Relaxed structures from a DFT study of a free-standing (112) film of 8 cation layers cut from tetragonal (P42/nmc) ZrO2; indexed on a 3.6 × 3.6 × 5.2 Å cell, bare

They can include metastable forms, forms that only their symmetry keeps from distorting, and reference structures, such as a clean host or a free molecule. Many lattices were held, and may come from another functional. Learned potentials proposed many of the starting structures, and made any amorphous part.

A film (32 O and 16 Zr atoms), relaxed in r2SCAN+rVV10:
48
Lattice="5.0837 0 0 0 7.2749 0 0 0 27.2" pbc="T T F"
O 3.822 5.738 7.022
O 0.976 1.376 7.06
O 1.366 5.852 7.218
Zr 2.541 0.245 7.493
Zr 2.631 4.155 7.46
O 3.479 2.25 7.564
O 0.83 3.758 8.382
Zr 0.094 1.917 8.822
Zr 0.069 5.722 8.795
O 3.881 0.136 9.13
O 3.364 4.549 9.241
O 1.363 0.204 9.251
O 3.881 2.271 10.635
O 0.78 5.139 10.676
O 1.34 2.376 10.77
Zr 2.635 0.569 10.944
Zr 2.596 4.033 11.101
O 3.32 6.011 11.536
O 0.775 0.246 11.997
Zr 0.071 2.196 12.48
Zr 0.074 5.715 12.601
O 3.876 3.872 12.791
O 3.316 1.131 12.866
O 1.336 3.995 12.894
O 0.774 1.64 14.336
O 3.877 6.052 14.308
O 1.334 6.174 14.412
Zr 2.616 4.332 14.601
Zr 2.614 0.574 14.723
O 3.316 2.526 15.207
O 0.778 4.035 15.668
Zr 0.054 6.013 16.102
Zr 0.093 2.202 16.258
O 3.882 0.396 16.433
O 3.32 4.91 16.526
O 1.339 0.5 16.566
O 3.904 2.568 17.951
O 0.821 5.5 17.962
O 1.339 2.637 18.072
Zr 2.635 0.856 18.38
Zr 2.611 4.326 18.408
O 3.37 6.29 18.824
O 0.94 0.523 19.642
Zr 5.083 2.527 19.708
Zr 0.088 5.893 19.744
O 3.908 4.196 19.986
O 3.519 1.396 20.143
O 1.282 4.31 20.178

A film (32 O and 16 Zr atoms), relaxed in r2SCAN+rVV10 with its symmetry held:
48
Lattice="5.0837 0 0 0 7.2749 0 0 0 27" pbc="T T F"
O 1.319 2.017 7.018
O 3.765 5.655 7.018
O 3.774 2.329 7.269
O 1.31 5.967 7.269
Zr 2.459 0.412 7.397
Zr 2.625 4.05 7.397
Zr 0.001 2.205 8.807
Zr 5.082 5.842 8.807
O 3.855 0.263 8.85
O 1.229 3.901 8.85
O 1.303 0.538 9.12
O 3.78 4.175 9.12
O 3.916 2.068 10.609
O 1.168 5.705 10.609
Zr 2.597 0.49 10.856
Zr 2.487 4.128 10.856
O 1.368 2.402 10.986
O 3.716 6.039 10.986
O 1.274 0.289 12.431
O 3.81 3.926 12.431
Zr 0.001 2.296 12.55
Zr 5.082 5.933 12.55
O 3.813 0.652 12.763
O 1.271 4.29 12.763
O 1.271 2.143 14.237
O 3.813 5.78 14.237
Zr 2.543 0.499 14.45
Zr 2.54 4.137 14.45
O 3.816 2.507 14.569
O 1.268 6.144 14.569
O 3.91 0.393 16.014
O 1.174 4.031 16.014
Zr 0.055 2.305 16.144
Zr 5.028 5.942 16.144
O 1.374 0.728 16.391
O 3.71 4.365 16.391
O 3.845 2.258 17.88
O 1.238 5.895 17.88
O 1.313 2.532 18.15
O 3.771 6.169 18.15
Zr 2.543 0.591 18.193
Zr 2.54 4.228 18.193
Zr 5.001 2.383 19.603
Zr 0.083 6.021 19.603
O 1.232 0.466 19.731
O 3.852 4.103 19.731
O 3.861 0.778 19.982
O 1.223 4.415 19.982

A film (32 O and 16 Zr atoms), relaxed in r2SCAN+rVV10:
48
Lattice="5.0837 0 0 0 7.2749 0 0 0 27" pbc="T T F"
O 1.298 2.022 7.017
O 3.745 5.662 7.022
O 3.753 2.335 7.263
O 1.29 5.971 7.273
Zr 2.441 0.415 7.397
Zr 2.606 4.057 7.399
O 3.841 0.27 8.845
Zr 5.069 2.209 8.795
Zr 5.067 5.847 8.816
O 1.214 3.904 8.857
O 1.291 0.547 9.122
O 3.767 4.176 9.119
O 3.924 2.065 10.612
O 1.182 5.718 10.608
Zr 2.593 0.492 10.857
Zr 2.484 4.131 10.861
O 1.38 2.403 10.998
O 3.731 6.046 10.976
O 1.271 0.291 12.435
O 3.81 3.932 12.432
Zr 5.083 2.297 12.549
Zr 5.081 5.937 12.552
O 3.809 0.653 12.765
O 1.27 4.296 12.764
O 1.269 2.146 14.238
O 3.812 5.785 14.239
Zr 2.54 0.502 14.452
Zr 2.537 4.14 14.455
O 3.812 2.506 14.57
O 1.267 6.148 14.571
O 3.893 0.393 16.028
O 1.156 4.037 16.005
Zr 0.051 2.31 16.142
Zr 5.026 5.942 16.145
O 1.361 0.728 16.393
O 3.695 4.37 16.39
O 3.851 2.264 17.886
O 1.245 5.897 17.879
O 1.32 2.536 18.148
Zr 2.551 0.59 18.182
Zr 2.551 4.229 18.216
O 3.778 6.165 18.157
Zr 5.013 2.377 19.605
Zr 0.095 6.028 19.605
O 1.249 0.47 19.731
O 3.87 4.102 19.745
O 3.877 0.77 19.978
O 1.242 4.423 19.983
